Relaxed surfaces of TmBiO3 (R-3)

Miller indices refer to the conventional cell with roughly a = 5.9 Å, c = 14.8 Å. A slab's termination, or an adsorbate's site, needn't be the most stable one. Unless it was free, the lattice is the bulk crystal's, which may come from another functional.

A (0001) slab (6 Bi, 18 O and 6 Tm atoms), relaxed in r2SCAN:
30
Lattice="5.9404 0 0 -2.9702 5.1445 0 0 0 29.2152" pbc="T T F"
Bi 0 0 7.803
O 1.857 0.071 8.766
O 4.95 1.572 8.766
O 2.104 3.501 8.766
Tm 0 3.43 9.55
Tm 2.97 1.715 10.024
O 1.086 2.187 11.063
O -1.619 3.111 11.063
O 0.533 4.991 11.063
Bi 0 0 11.803
Bi 0 3.43 12.655
O 1.598 0.189 13.389
O 4.978 1.289 13.389
O 2.335 3.666 13.389
Tm 2.97 1.715 14.191
Tm 0 0 15.024
O 3.933 0.426 15.826
O 1.372 1.526 15.826
O 3.606 3.193 15.826
Bi 0 3.43 16.56
Bi 2.97 1.715 17.413
O -0.533 1.868 18.152
O 1.619 3.749 18.152
O -1.086 4.672 18.152
Tm 0 0 19.191
Tm 0 3.43 19.666
O 3.96 0.143 20.449
O 1.114 1.644 20.449
O 3.837 3.358 20.449
Bi 2.97 1.715 21.412
